Relaxed surfaces of TiCuGe (P4/nmm)

Miller indices refer to the conventional cell with roughly a = 3.6 Å, c = 6.6 Å. A slab's termination, or an adsorbate's site, needn't be the most stable one. Unless it was free, the lattice is the bulk crystal's, which may come from another functional.

A (111) slab (8 Cu, 8 Ge and 8 Ti atoms), relaxed in RPBE:
24
Lattice="5.2174 0 0 2.6087 7.1846 0 0 0 23.1736" pbc="T T F"
Ge 1.304 1.244 7.274
Ti 3.913 1.661 7.831
Cu 2.597 6.34 7.897
Cu 5.23 6.34 7.897
Ge 3.913 4.234 8.224
Ti 1.304 3.565 8.427
Ge 3.913 0.153 9.876
Ti 1.304 0.816 10.012
Cu 2.639 5.264 10.302
Cu 5.187 5.264 10.302
Ti 3.913 2.651 10.69
Ge 1.304 3.241 11.013
Ge 3.913 6.392 12.16
Ti 6.522 6.982 12.483
Cu 2.579 4.369 12.872
Cu 5.247 4.369 12.872
Ti 1.304 1.632 13.161
Ge 3.913 2.295 13.298
Ti 3.913 6.068 14.746
Ge 6.522 5.4 14.949
Ti 3.913 0.788 15.343
Cu 2.621 3.293 15.276
Cu 5.205 3.293 15.276
Ge 1.304 1.205 15.899

A (111) slab with H added as an adsorbate (16 Cu, 16 Ge, 1 H and 16 Ti atoms), relaxed in RPBE with the first 24 atoms held:
49
Lattice="2.6087 7.1846 0 -10.4349 0 0 0 0 23.1736" pbc="T T F"
Ge -9.131 1.244 6.024
Ge -3.913 1.244 6.024
Ti -6.522 1.661 6.581
Ti -1.304 1.661 6.581
Cu -7.838 6.34 6.647
Cu -5.205 6.34 6.647
Cu -2.621 6.34 6.647
Cu 0.012 6.34 6.647
Ge -6.522 4.234 6.974
Ge -1.304 4.234 6.974
Ti -9.131 3.565 7.177
Ti -3.913 3.565 7.177
Ge -6.522 0.153 8.626
Ge -1.304 0.153 8.626
Ti -9.131 0.816 8.762
Ti -3.913 0.816 8.762
Cu -7.796 5.264 9.052
Cu -5.247 5.264 9.052
Cu -2.579 5.264 9.052
Cu -0.03 5.264 9.052
Ti -6.522 2.651 9.44
Ti -1.304 2.651 9.44
Ge -9.131 3.241 9.763
Ge -3.913 3.241 9.763
Ge -6.521 6.412 10.897
Ge -1.307 6.382 10.943
Ti -3.91 6.98 11.235
Ti 1.3 6.973 11.224
Cu -2.643 4.348 11.625
Cu 0.03 4.349 11.623
Cu -7.841 4.371 11.595
Cu -5.202 4.371 11.598
Ti -9.149 1.649 11.933
Ti -3.896 1.648 11.933
Ge -6.523 2.294 12.055
Ge -1.306 2.28 12.051
Ti -6.525 6.087 13.467
Ge 1.339 5.389 13.649
Ti -1.303 5.978 13.555
Ge -3.95 5.39 13.65
Cu -7.818 3.28 14.01
Cu -5.216 3.267 14.01
Ti -6.526 0.761 14.079
Ti -1.298 0.758 14.083
Cu -2.594 3.299 14.091
Cu -0.023 3.311 14.095
Ge -3.908 1.163 14.646
Ge -9.134 1.204 14.661
H -1.311 4.242 14.746

A (111) slab with H added as an adsorbate (16 Cu, 16 Ge, 1 H and 16 Ti atoms), relaxed in RPBE with the first 24 atoms held:
49
Lattice="2.6087 7.1846 0 -10.4349 0 0 0 0 23.1736" pbc="T T F"
Ge -9.131 1.244 6.024
Ge -3.913 1.244 6.024
Ti -6.522 1.661 6.581
Ti -1.304 1.661 6.581
Cu -7.838 6.34 6.647
Cu -5.205 6.34 6.647
Cu -2.621 6.34 6.647
Cu 0.012 6.34 6.647
Ge -6.522 4.234 6.974
Ge -1.304 4.234 6.974
Ti -9.131 3.565 7.177
Ti -3.913 3.565 7.177
Ge -6.522 0.153 8.626
Ge -1.304 0.153 8.626
Ti -9.131 0.816 8.762
Ti -3.913 0.816 8.762
Cu -7.796 5.264 9.052
Cu -5.247 5.264 9.052
Cu -2.579 5.264 9.052
Cu -0.03 5.264 9.052
Ti -6.522 2.651 9.44
Ti -1.304 2.651 9.44
Ge -9.131 3.241 9.763
Ge -3.913 3.241 9.763
Ge -6.523 6.378 10.912
Ge -1.304 6.401 10.91
Ti -3.921 6.954 11.225
Ti 1.312 6.976 11.23
Cu -2.638 4.375 11.61
Cu 0.027 4.373 11.606
Cu -7.85 4.345 11.65
Cu -5.191 4.348 11.658
Ti -9.118 1.634 11.926
Ti -3.925 1.638 11.922
Ge -6.521 2.263 12.021
Ge -1.306 2.305 12.047
Ti -1.307 6.043 13.49
Ti -6.517 6.097 13.49
Ge -3.915 5.418 13.699
Ge 1.307 5.383 13.69
Cu -2.604 3.296 14.02
Cu -0.013 3.29 14.02
Ti -1.302 0.773 14.069
Ti -6.523 0.861 14.129
Cu -7.812 3.297 14.098
Cu -5.223 3.304 14.102
Ge -9.174 1.193 14.639
Ge -3.871 1.173 14.618
H -6.519 2.723 15.067

A (111) slab with N added as an adsorbate (16 Cu, 16 Ge, 1 N and 16 Ti atoms), relaxed in RPBE with the first 24 atoms held:
49
Lattice="2.6087 7.1846 0 -10.4349 0 0 0 0 23.1736" pbc="T T F"
Ge -9.131 1.244 6.024
Ge -3.913 1.244 6.024
Ti -6.522 1.661 6.581
Ti -1.304 1.661 6.581
Cu -7.838 6.34 6.647
Cu -5.205 6.34 6.647
Cu -2.621 6.34 6.647
Cu 0.012 6.34 6.647
Ge -6.522 4.234 6.974
Ge -1.304 4.234 6.974
Ti -9.131 3.565 7.177
Ti -3.913 3.565 7.177
Ge -6.522 0.153 8.626
Ge -1.304 0.153 8.626
Ti -9.131 0.816 8.762
Ti -3.913 0.816 8.762
Cu -7.796 5.264 9.052
Cu -5.247 5.264 9.052
Cu -2.579 5.264 9.052
Cu -0.03 5.264 9.052
Ti -6.522 2.651 9.44
Ti -1.304 2.651 9.44
Ge -9.131 3.241 9.763
Ge -3.913 3.241 9.763
Ge -6.519 6.395 10.902
Ge -1.292 6.397 10.956
Ti -3.904 6.976 11.217
Ti 1.316 6.971 11.23
Cu -5.227 4.337 11.565
Cu -7.863 4.353 11.625
Cu -2.627 4.388 11.592
Cu 0.025 4.373 11.638
Ti -9.129 1.632 11.909
Ti -3.914 1.642 11.882
Ge -6.527 2.258 12.073
Ge -1.313 2.289 12.055
Ge -3.996 5.335 13.536
Ti -6.535 6.077 13.478
Ge 1.315 5.402 13.691
Ti -1.353 6.138 13.692
Cu -5.208 3.247 14.002
Cu -7.78 3.299 14.049
Cu 0.066 3.279 14.038
Cu -2.459 3.467 14.001
Ti -1.162 0.789 14.096
Ti -6.37 0.753 14.236
Ge -9.054 1.193 14.681
Ge -3.669 1.436 14.722
N -2.285 7.077 15.062
